Relaxed structures from a DFT study of an O vacancy near the interface of amorphous Al2O3 on amorphous InGa3Zn2O8

They can include metastable forms and reference structures, such as a clean host or a free molecule. Learned potentials proposed many of the starting structures, and made any amorphous part.

A periodic cell (Al52Ga30In10O157Zn20, charge +1, net moment 1 μB), relaxed in r2SCAN:
269
Lattice="11 0 0 0 11 0 0 0 25.3497" pbc="T T T"
Ga 8.366 3.921 0.241
O 7.869 9.389 0.212
O 0.272 9.895 0.28
In 2.473 3.898 0.489
O 5.557 7.199 0.639
Zn 3.582 0.671 0.701
Zn 7.607 0.356 0.753
Ga 9.58 9.084 0.932
Ga 5.518 5.23 0.978
Ga 3.437 7.345 1.02
O 5.772 3.182 1.219
O 3.666 5.468 1.162
O 8.955 5.461 1.174
O 1.516 7.725 1.194
In 10.989 6.185 1.271
O 8.945 2.807 1.606
O 2.975 2.272 1.692
Zn 10.89 2.846 1.713
O 3.29 10.071 1.713
O 0.339 0.969 1.771
Zn 1.429 9.715 1.91
O 8.974 10.55 2.135
O 6.263 0.343 2.175
O 0.803 4.43 2.308
O 9.855 7.794 2.322
Ga 6.018 2.082 2.63
O 5.989 5.526 2.796
Zn 8.29 6.406 2.777
O 3.928 7.804 2.793
O 7.232 8.004 3.051
Ga 10.271 0.361 3.186
Zn 8.672 3.668 3.283
Ga 5.613 7.294 3.383
Ga 3.836 9.834 3.446
Ga 2.814 1.996 3.476
In 7.271 10.01 3.478
O 0.368 9.818 3.603
O 0.926 6.694 3.828
O 7.266 2.444 3.939
O 4.633 2.532 3.873
Zn 4.766 4.57 3.906
Ga 10.697 8.06 3.962
O 2.848 0.316 4.115
Ga 1.261 4.79 4.075
O 9.997 1.872 4.267
O 8.7 5.237 4.304
Zn 2.763 7.123 4.328
O 5.405 9.738 4.393
O 1.744 2.934 4.589
O 3.095 5.207 4.664
O 8.672 10.683 4.907
O 2.935 8.895 5.039
Zn 1.593 10.336 5.14
Ga 8.301 1.522 5.21
O 5.161 7.216 5.192
Ga 5.479 2.445 5.573
O 5.895 4.257 5.613
O 10.01 7.984 5.629
O 0.509 4.696 5.817
Zn 10.692 2.902 5.869
Ga 4.597 8.847 5.992
O 6.642 1.128 6.099
In 7.8 4.991 6.222
Zn 4.788 5.836 6.413
O 8.743 2.864 6.492
In 2.423 3.85 6.542
Zn 10.736 6.321 6.599
O 4.038 2.433 6.739
In 9.119 9.573 6.688
O 0.524 10.289 6.682
O 4.518 10.45 6.992
O 7.08 9.164 7.197
O 0.944 2.445 7.436
O 1.339 7.056 7.441
Ga 6.298 10.807 7.39
O 9.186 5.729 7.497
O 6.303 6.007 7.647
O 3.621 5.086 7.743
Zn 1.485 0.567 7.78
O 4.199 8.053 7.796
Ga 0.843 8.738 7.765
O 8.85 0.254 8.066
Ga 4.437 1.923 8.455
In 8.032 2.216 8.473
O 10.104 8.842 8.469
O 6.121 1.171 8.693
Zn 2.878 6.706 8.689
Ga 3.845 9.797 8.681
In 6.174 7.825 8.771
O 3.14 0.75 8.91
Ga 5.448 4.83 8.944
O 2.004 9.569 8.874
O 7.121 3.994 9.079
Ga 0.363 2.747 9.206
Zn 8.763 5.132 9.268
O 9.64 3.221 9.516
O 5.483 9.711 9.619
O 0.243 0.884 9.706
O 4.503 3.301 9.663
O 1.618 3.968 9.793
Ga 9.591 10.926 9.768
O 4.844 6.303 9.945
Ga 9.495 7.907 9.922
O 7.773 7.316 9.977
Zn 1.896 0.074 10.378
O 10.051 6.233 10.383
Zn 6.296 0.24 10.562
O 8.207 0.989 10.554
O 2.072 6.964 10.579
Ga 3.076 3.361 10.809
O 9.819 9.48 10.977
In 0.759 5.423 11.158
O 2.976 9.82 11.308
O 2.452 1.777 11.534
In 9.139 2.58 11.64
Ga 4.454 6.368 11.745
Zn 7.861 6.314 11.752
Ga 2.167 8.306 11.87
O 10.994 3.543 11.967
O 3.515 4.694 12.027
O 5.321 1.025 12.052
O 8.229 4.451 12.127
O 6.086 6.901 12.405
Zn 3.682 0.17 12.511
O 10.308 1.104 12.824
Ga 1.088 1.572 12.814
Ga 9.856 9.12 12.831
O 3.49 7.49 12.917
O 8.496 7.869 12.943
O 0.632 8.34 13.011
O 0.635 5.657 13.293
Ga 6.193 1.841 13.413
O 1.981 0.078 13.506
Ga 6.741 8.259 13.535
O 8.038 2.115 13.613
O 5.988 3.664 13.649
Al 0.061 4.064 13.68
Zn 4.104 4.114 13.738
Al 7.838 4.085 13.813
O 6.579 10.056 13.785
O 1.294 2.868 14.075
Al 0.687 7.066 14.302
O 9.719 10.052 14.413
Ga 9.459 0.973 14.578
O 9.562 4.015 14.597
O 7.542 5.625 14.715
Al 3.766 7.509 14.714
O 4.207 5.713 14.967
O 5.733 7.632 15.05
O 5.54 1.346 15.128
O 3.378 9.284 15.102
Al 2.018 10.476 15.136
O 2.118 6.831 15.269
O 10.296 7.299 15.337
Al 6.519 10.827 15.341
O 3.318 3.432 15.488
Al 5.905 5.787 15.525
Al 1.495 2.528 15.84
Al 8.687 6.554 15.803
O 8.106 0.41 15.917
O 10.573 1.923 15.914
Al 2.598 5.151 15.862
Al 9.942 9.02 15.9
O 2.322 0.957 16.039
Al 4.838 2.711 16.14
O 0.909 4.307 16.132
O 8.255 8.298 16.124
O 0.685 9.671 16.05
Al 9.874 3.603 16.384
O 5.864 4.133 16.421
O 5.799 9.801 16.56
Al 4.125 9.367 16.716
Al 6.584 8.147 16.845
O 8.167 2.959 16.951
O 9.086 5.238 16.975
O 6.808 6.339 17.016
O 4.247 7.696 17.155
Al 7.347 4.542 17.365
Al 8.074 1.294 17.452
O 2.736 5.336 17.615
O 4.387 1.994 17.653
O 2.988 10.215 17.657
O 1.653 2.542 17.805
Al 1.223 9.638 17.768
Al 2.786 1.044 17.903
Al 2.99 6.997 18.15
O 10.437 3.505 18.204
Al 1.257 4.378 18.18
O 10.283 9.112 18.176
O 6.631 0.719 18.307
O 1.535 7.987 18.251
O 9.463 0.869 18.473
Al 0.041 1.832 18.533
O 6.96 8.622 18.533
O 0.982 0.203 18.607
O 0.222 5.81 18.553
Al 9.621 5.099 18.895
Al 10.873 7.493 18.978
Al 5.227 1.646 19.189
O 9.047 6.856 19.265
Al 6.486 10.205 19.346
Al 9.584 10.319 19.341
O 3.512 0.965 19.667
Al 7.462 7.398 19.711
O 3.539 6.798 19.81
O 4.908 9.389 19.803
O 1.885 4.285 20.039
O 6.048 6.309 19.965
O 6.087 3.032 20.104
O 8.068 10.183 20.222
O 0.542 1.89 20.265
Al 1.074 0.154 20.488
O 5.839 0.571 20.605
O 9.811 4.688 20.631
Al 4.944 7.757 20.583
O 2.216 9.75 20.615
Al 6.005 4.719 20.715
O 0.299 7.515 20.692
Al 3.861 10.516 20.69
Al 2.933 5.492 20.811
O 10.532 10.324 20.797
Al 1.347 3.06 21.227
O 6.801 8.219 21.271
O 4.336 4.587 21.431
Al 6.658 1.908 21.469
Al 0.108 5.838 21.522
Al 1.832 8.164 21.56
O 3.755 8.198 21.895
Al 7.778 9.575 21.868
O 8.327 2.352 21.994
O 7.238 4.885 22.042
O 1.873 6.268 21.965
Al 8.951 4.227 22.142
O 1.102 0.397 22.285
O 2.711 2.469 22.274
O 0.438 4.008 22.382
O 4.012 10.968 22.482
Al 10.737 10.185 22.615
Al 4.141 3.389 22.732
O 9.809 6.053 22.712
O 9.22 9.056 22.734
O 7.18 0.04 22.835
O 5.676 2.5 22.835
Al 2.557 0.835 23.065
O 0.931 8.836 23.053
O 5.104 6.353 23.33
Al 8.509 1.328 23.462
Al 6.679 5.763 23.492
Al 4.292 7.851 23.509
Al 5.46 10.822 23.536
Al 9.333 7.472 23.565
O 10.021 0.475 23.878
O 9.303 3.814 23.951
O 5.536 9.102 23.984
Al 0.074 3.968 24.081
O 7.666 7.114 24.068
O 4.073 3.475 24.476
O 2.973 8.015 24.644
O 2.144 0.556 24.715
O 7.561 1.898 24.85
Al 5.746 2.596 24.795
Al 1.135 8.386 24.799
O 5.149 0.863 24.903
O 6.684 4.581 24.856
O 0.957 5.171 24.999
O 10.353 7.69 24.991
O 0.531 2.594 25.092
Al 6.665 8.216 25.067
Al 0.434 0.752 25.252

A periodic cell (Al52Ga30In10O157Zn20, charge +1, net moment 1 μB), relaxed in r2SCAN:
269
Lattice="11 0 0 0 11 0 0 0 25.3497" pbc="T T T"
Ga 8.354 3.928 0.243
O 7.856 9.41 0.207
O 0.255 9.891 0.271
In 2.456 3.901 0.511
O 5.529 7.179 0.634
Zn 3.582 0.669 0.703
Zn 7.607 0.379 0.765
Ga 9.563 9.093 0.929
Ga 5.497 5.222 1.005
Ga 3.424 7.346 1.011
O 5.754 3.191 1.23
O 3.645 5.468 1.184
O 8.947 5.467 1.165
O 1.5 7.727 1.191
In 10.979 6.186 1.268
O 8.943 2.811 1.597
O 2.963 2.262 1.693
Zn 10.883 2.839 1.712
O 3.28 10.063 1.703
O 0.329 0.964 1.765
Zn 1.417 9.717 1.904
O 8.966 10.563 2.127
O 6.248 0.355 2.173
O 0.806 4.426 2.289
O 9.84 7.804 2.313
Ga 6.003 2.092 2.642
O 5.984 5.53 2.811
Zn 8.274 6.42 2.76
O 3.918 7.804 2.791
O 7.21 8.02 3.005
Ga 10.257 0.366 3.192
Zn 8.681 3.678 3.276
Ga 5.604 7.3 3.388
Ga 3.83 9.831 3.435
Ga 2.804 1.995 3.48
In 7.262 10.021 3.474
O 0.359 9.821 3.598
O 0.903 6.691 3.81
O 4.619 2.542 3.88
O 7.262 2.473 3.93
Zn 4.754 4.583 3.925
Ga 10.681 8.063 3.954
O 2.847 0.312 4.112
Ga 1.248 4.788 4.066
O 9.987 1.899 4.25
O 8.709 5.262 4.284
Zn 2.74 7.123 4.309
O 5.398 9.731 4.385
O 1.73 2.939 4.586
O 3.076 5.217 4.671
O 8.679 10.706 4.887
O 2.932 8.884 5.037
Zn 1.588 10.32 5.127
Ga 8.291 1.546 5.198
O 5.186 7.212 5.202
Ga 5.457 2.457 5.582
O 5.884 4.265 5.625
O 10.021 8.011 5.637
O 0.494 4.709 5.81
Zn 10.693 2.904 5.856
Ga 4.596 8.84 5.982
O 6.629 1.133 6.075
In 7.807 5.009 6.189
Zn 4.803 5.845 6.439
O 8.728 2.895 6.484
In 2.416 3.885 6.545
Zn 10.731 6.335 6.581
O 4.012 2.435 6.745
In 9.118 9.6 6.679
O 0.557 10.307 6.702
O 4.515 10.443 6.989
O 7.084 9.169 7.193
O 0.939 2.458 7.424
Ga 6.299 10.817 7.365
O 9.164 5.788 7.491
O 1.299 7.067 7.479
Zn 1.566 0.616 7.691
O 6.326 5.99 7.675
O 3.626 5.1 7.766
O 4.213 8.039 7.786
Ga 0.841 8.765 7.788
O 8.838 0.279 8.049
Ga 4.431 1.928 8.457
In 8.022 2.23 8.46
O 10.103 8.933 8.527
O 6.115 1.171 8.682
Zn 2.871 6.724 8.669
Ga 3.857 9.781 8.675
In 6.192 7.832 8.759
O 3.131 0.744 8.899
O 2.034 9.508 8.924
Ga 5.472 4.831 8.976
Ga 0.367 2.715 9.197
O 7.138 3.994 9.187
Zn 8.794 5.101 9.223
O 9.65 3.223 9.509
O 5.473 9.696 9.634
O 4.514 3.298 9.676
Ga 9.592 10.892 9.743
O 0.226 0.88 9.75
O 1.622 3.952 9.787
Ga 9.49 7.925 9.934
O 4.899 6.317 9.981
O 7.748 7.421 10.063
Zn 1.873 0.035 10.337
O 10.01 6.232 10.397
Zn 6.315 0.22 10.536
O 8.21 0.969 10.558
O 2.094 6.95 10.581
Ga 3.082 3.367 10.809
O 9.791 9.469 11.042
In 0.751 5.417 11.093
O 2.984 9.844 11.326
O 2.471 1.782 11.547
In 9.132 2.566 11.606
Zn 7.885 6.293 11.701
Ga 4.485 6.363 11.76
Ga 2.196 8.313 11.832
O 10.999 3.503 11.939
O 5.346 1.017 12.045
O 3.532 4.7 12.036
O 8.286 4.474 12.2
Zn 3.666 0.227 12.476
O 6.123 6.817 12.509
Ga 1.08 1.577 12.791
O 10.297 1.105 12.865
O 3.515 7.5 12.924
Ga 9.869 9.091 12.867
O 0.668 8.35 13
O 8.571 7.747 13.098
O 0.641 5.643 13.248
Ga 6.195 1.88 13.37
O 1.98 0.101 13.519
Ga 6.796 8.222 13.529
Al 0.061 4.054 13.62
O 8.041 2.134 13.658
O 6.009 3.691 13.656
Zn 4.132 4.138 13.733
Al 7.849 4.038 13.833
O 6.636 10.008 13.784
O 1.28 2.872 14.078
Al 0.738 7.057 14.226
O 9.755 10.013 14.473
Ga 9.492 0.94 14.593
O 9.607 4.075 14.629
Al 3.707 7.515 14.717
O 4.195 5.744 14.978
O 5.54 1.373 15.097
O 7.523 5.413 15.074
O 5.883 7.588 15.142
O 3.408 9.28 15.1
Al 2.058 10.488 15.132
O 2.107 6.812 15.259
Al 6.526 10.873 15.284
O 10.436 7.293 15.359
O 3.311 3.446 15.478
Al 5.78 5.852 15.714
Al 8.901 6.511 15.717
Al 1.544 2.51 15.825
O 8.108 0.419 15.906
O 10.619 1.9 15.935
Al 2.583 5.15 15.865
O 2.392 0.958 16.045
Al 10.045 9.004 15.967
Al 4.806 2.692 16.136
O 8.36 8.181 16.143
O 0.758 9.677 16.078
O 0.918 4.285 16.175
Al 10.035 3.595 16.382
O 5.786 4.143 16.463
O 5.812 9.833 16.49
Al 6.67 8.256 16.715
Al 4.155 9.357 16.718
Al 7.468 4.517 16.835
O 8.208 2.947 16.962
O 9.167 5.211 16.992
O 4.233 7.656 17.079
O 6.8 6.287 17.302
Al 8.082 1.263 17.463
O 2.801 5.324 17.609
O 4.417 1.986 17.662
O 3.035 10.209 17.666
O 1.691 2.526 17.81
Al 1.295 9.637 17.793
Al 2.826 1.035 17.928
O 10.29 9.083 18.135
O 10.467 3.472 18.221
Al 1.382 4.332 18.23
Al 3.042 6.985 18.18
O 6.646 0.686 18.308
O 1.575 7.976 18.26
O 6.94 8.617 18.442
O 9.475 0.827 18.468
Al 0.062 1.794 18.53
O 1.01 0.199 18.601
O 0.352 5.784 18.576
Al 9.79 5.062 18.874
Al 10.906 7.473 18.944
Al 7.347 6.997 18.954
O 9.056 6.736 19.064
Al 5.265 1.646 19.204
Al 9.554 10.263 19.348
Al 6.475 10.163 19.384
O 3.537 0.966 19.674
O 4.865 9.386 19.722
O 3.639 6.772 19.818
O 1.951 4.248 20.044
O 6.152 6.285 20.025
O 6.151 3.071 20.096
O 8.05 10.089 20.222
O 0.548 1.891 20.259
Al 1.052 0.152 20.499
O 5.869 0.582 20.599
O 9.75 4.689 20.604
O 2.181 9.749 20.577
O 0.234 7.525 20.669
Al 5.013 7.824 20.682
Al 3.841 10.486 20.68
Al 5.987 4.718 20.824
Al 2.953 5.506 20.824
O 10.514 10.323 20.785
Al 1.348 3.054 21.241
Al 6.674 1.902 21.496
O 4.318 4.572 21.464
Al 0.071 5.86 21.532
Al 1.796 8.183 21.563
O 6.44 8.45 21.56
O 1.835 6.282 21.915
O 3.675 8.233 21.893
Al 7.697 9.559 21.895
O 8.338 2.368 22.003
O 7.223 4.878 22.112
Al 8.935 4.245 22.169
O 1.085 0.384 22.285
O 2.685 2.461 22.299
O 0.407 4.029 22.354
O 4.004 10.968 22.462
Al 10.692 10.181 22.618
O 9.764 6.06 22.698
O 9.177 9.057 22.726
O 7.168 0.088 22.843
O 5.665 2.52 22.825
Al 4.118 3.373 22.76
O 0.89 8.832 23.041
Al 2.545 0.812 23.069
O 5.072 6.384 23.286
Al 8.498 1.337 23.475
Al 6.641 5.794 23.53
Al 4.276 7.896 23.5
Al 5.447 10.825 23.541
Al 9.291 7.48 23.57
O 10.006 0.475 23.875
O 9.305 3.822 23.958
Al 0.075 3.962 24.077
O 7.635 7.133 24.1
O 5.455 9.147 24.104
O 4.061 3.491 24.491
O 2.938 7.993 24.627
O 2.137 0.532 24.716
Al 5.737 2.617 24.807
Al 1.113 8.381 24.795
O 5.125 0.896 24.884
O 7.55 1.924 24.857
O 6.66 4.589 24.869
O 0.951 5.172 24.983
O 10.336 7.687 24.98
O 0.534 2.585 25.075
Al 6.631 8.24 25.104
Al 0.429 0.746 25.254

A periodic cell (Al52Ga30In10O157Zn20), relaxed in r2SCAN:
269
Lattice="11 0 0 0 11 0 0 0 25.3497" pbc="T T T"
Ga 8.37 3.921 0.223
O 7.881 9.374 0.203
O 0.293 9.911 0.283
In 2.509 3.904 0.423
Zn 7.583 0.329 0.726
Zn 3.593 0.679 0.698
O 5.601 7.211 0.663
Ga 5.545 5.246 0.938
Ga 9.595 9.09 0.923
Ga 3.452 7.35 1.009
O 3.689 5.474 1.127
O 8.954 5.481 1.133
O 5.794 3.194 1.199
O 1.53 7.731 1.186
In 10.994 6.196 1.253
O 8.972 2.833 1.602
O 2.988 2.296 1.673
Zn 10.919 2.873 1.698
O 3.296 10.086 1.72
O 0.351 0.992 1.768
Zn 1.439 9.71 1.913
O 8.983 10.553 2.128
O 6.275 0.348 2.18
O 0.793 4.462 2.314
O 9.867 7.796 2.317
Ga 6.036 2.094 2.615
O 5.998 5.524 2.777
Zn 8.299 6.393 2.764
O 3.938 7.81 2.782
O 7.256 7.997 3.084
Ga 10.279 0.378 3.171
Zn 8.696 3.656 3.291
Ga 5.624 7.293 3.361
Ga 3.846 9.852 3.45
Ga 2.82 2.013 3.456
In 7.284 10.011 3.476
O 0.371 9.83 3.6
O 0.943 6.717 3.846
O 7.274 2.444 3.938
O 4.644 2.538 3.857
Zn 4.775 4.576 3.893
Ga 10.699 8.069 3.961
O 2.852 0.336 4.112
Ga 1.264 4.809 4.072
O 9.994 1.875 4.272
O 8.701 5.232 4.304
Zn 2.783 7.135 4.328
O 5.416 9.747 4.389
O 1.75 2.946 4.573
O 3.104 5.212 4.659
O 8.672 10.681 4.918
O 2.948 8.913 5.032
Zn 1.599 10.35 5.138
Ga 8.297 1.517 5.219
O 5.154 7.217 5.175
Ga 5.478 2.445 5.564
O 5.892 4.258 5.608
O 10.002 7.982 5.623
O 0.509 4.699 5.811
Zn 10.681 2.915 5.876
Ga 4.613 8.851 5.988
O 6.636 1.127 6.101
In 7.794 4.987 6.225
Zn 4.778 5.845 6.409
O 8.741 2.853 6.506
In 2.422 3.851 6.53
Zn 10.733 6.324 6.602
O 4.035 2.434 6.729
In 9.112 9.565 6.698
O 0.522 10.285 6.676
O 4.521 10.452 6.988
O 7.068 9.161 7.19
O 0.939 2.454 7.439
O 1.353 7.048 7.423
Ga 6.298 10.81 7.406
O 9.191 5.703 7.498
O 6.292 6.011 7.642
O 3.615 5.085 7.739
Zn 1.459 0.566 7.787
O 4.197 8.051 7.792
Ga 0.845 8.727 7.755
O 8.834 0.241 8.092
Ga 4.423 1.924 8.448
O 10.104 8.789 8.441
In 8.031 2.222 8.502
O 6.112 1.183 8.697
Zn 2.862 6.694 8.717
Ga 3.839 9.795 8.672
In 6.164 7.824 8.778
O 3.131 0.741 8.893
Ga 5.43 4.831 8.941
O 1.999 9.558 8.87
O 7.109 4.004 9.07
Ga 0.358 2.752 9.212
Zn 8.746 5.148 9.282
O 9.641 3.232 9.546
O 5.486 9.726 9.605
O 0.24 0.882 9.694
O 4.481 3.3 9.657
O 1.595 3.967 9.831
Ga 9.572 10.957 9.805
O 4.82 6.301 9.947
Ga 9.496 7.903 9.923
O 7.773 7.3 9.959
Zn 1.898 0.057 10.374
O 10.041 6.23 10.404
Zn 6.278 0.259 10.574
O 8.191 1.025 10.567
O 2.04 6.937 10.598
Ga 3.065 3.352 10.825
O 9.813 9.485 10.963
In 0.72 5.394 11.229
O 2.975 9.795 11.3
O 2.436 1.75 11.506
In 9.153 2.61 11.69
Zn 7.856 6.324 11.769
Ga 4.444 6.362 11.76
Ga 2.153 8.289 11.882
O 3.53 4.675 12.04
O 5.3 1.024 12.068
O 10.99 3.546 12.093
O 8.185 4.456 12.131
O 6.075 6.93 12.382
Zn 3.662 0.151 12.52
O 10.282 1.051 12.796
Ga 1.053 1.551 12.78
Ga 9.848 9.138 12.828
O 3.477 7.479 12.93
O 8.477 7.9 12.92
O 0.609 8.338 13.016
O 0.65 5.662 13.332
Ga 6.186 1.831 13.435
O 1.953 0.045 13.484
Ga 6.726 8.264 13.549
O 8.031 2.101 13.62
O 5.985 3.653 13.679
Zn 4.103 4.1 13.763
Al 7.825 4.104 13.832
O 6.563 10.065 13.8
Al 0.145 4.077 13.889
O 1.357 2.782 14.049
Al 0.668 7.077 14.329
O 9.698 10.055 14.415
Ga 9.436 0.972 14.583
O 9.518 4.009 14.616
O 7.515 5.653 14.706
Al 3.764 7.51 14.738
O 4.196 5.709 14.976
O 5.713 7.638 15.048
O 3.375 9.297 15.094
Al 2.002 10.468 15.125
O 5.532 1.35 15.152
O 2.11 6.859 15.283
O 10.265 7.287 15.353
Al 6.501 10.827 15.362
O 3.321 3.426 15.511
Al 5.901 5.783 15.565
Al 1.504 2.526 15.82
Al 2.566 5.153 15.834
O 8.087 0.403 15.939
O 10.543 1.934 15.905
O 0.875 4.327 15.859
Al 8.636 6.538 15.855
Al 9.924 9.012 15.891
O 2.296 0.943 16.041
O 0.668 9.658 16.039
O 8.245 8.317 16.118
Al 4.843 2.725 16.174
Al 9.763 3.59 16.407
O 5.844 4.157 16.478
O 5.776 9.793 16.575
Al 4.103 9.353 16.72
Al 6.601 8.172 16.858
O 8.111 2.951 16.994
O 9.045 5.232 17.017
O 6.811 6.382 17.018
O 4.181 7.668 17.117
Al 8.043 1.286 17.478
Al 7.266 4.538 17.59
O 2.639 5.319 17.592
O 4.371 1.963 17.663
O 2.962 10.198 17.653
O 1.639 2.583 17.761
Al 1.194 9.632 17.761
Al 2.762 1.031 17.89
Al 2.93 6.982 18.125
O 10.443 3.516 18.186
O 1.492 7.982 18.249
O 10.279 9.127 18.194
O 6.613 0.69 18.339
Al 1.234 4.376 18.295
O 9.461 0.882 18.472
Al 0.032 1.84 18.509
O 7.007 8.651 18.537
O 0.985 0.222 18.579
O 0.181 5.8 18.587
Al 9.545 5.107 18.932
Al 10.851 7.492 19.01
Al 5.196 1.591 19.206
O 9.056 6.895 19.322
Al 9.59 10.34 19.348
Al 6.485 10.177 19.376
O 3.471 0.942 19.674
Al 7.461 7.431 19.74
O 4.877 9.351 19.739
O 3.491 6.798 19.78
O 6.014 6.404 19.986
O 1.92 4.277 20.055
O 0.571 1.906 20.237
O 6.038 2.882 20.165
O 8.085 10.247 20.241
Al 6.205 4.677 20.42
Al 1.117 0.167 20.466
Al 4.9 7.747 20.535
O 5.776 0.456 20.634
O 2.229 9.743 20.618
O 9.876 4.682 20.657
O 0.319 7.503 20.719
Al 3.894 10.498 20.694
Al 3.004 5.474 20.819
O 10.565 10.343 20.789
Al 1.394 3.038 21.233
O 6.83 8.286 21.279
O 4.445 4.593 21.352
Al 6.662 1.798 21.494
Al 0.154 5.813 21.543
Al 1.85 8.155 21.551
O 3.771 8.192 21.882
Al 7.812 9.616 21.877
O 8.34 2.336 21.961
O 7.27 4.886 21.964
O 1.922 6.254 21.967
Al 8.942 4.186 22.099
O 2.785 2.469 22.242
O 1.13 0.434 22.269
O 0.514 3.991 22.394
O 4.015 10.943 22.505
Al 10.772 10.207 22.602
Al 4.231 3.407 22.656
O 9.254 9.079 22.74
O 7.194 0.086 22.826
O 9.88 6.029 22.765
O 5.711 2.442 22.859
Al 2.589 0.855 23.057
O 0.961 8.857 23.051
Al 6.685 5.752 23.408
O 5.105 6.355 23.387
Al 8.57 1.409 23.477
Al 9.359 7.474 23.547
Al 4.309 7.863 23.497
Al 5.475 10.829 23.539
O 10.057 0.503 23.879
O 9.314 3.733 23.916
O 7.682 7.104 24.014
O 5.56 9.106 23.977
Al 0.082 3.983 24.067
O 4.107 3.486 24.422
O 2.996 8.04 24.644
O 2.163 0.579 24.708
Al 5.76 2.593 24.777
O 6.708 4.583 24.81
Al 1.155 8.406 24.793
O 5.178 0.852 24.928
O 7.582 1.903 24.866
O 0.964 5.182 24.993
O 10.367 7.712 24.987
Al 6.689 8.194 25.034
O 0.559 2.617 25.09
Al 0.455 0.771 25.248
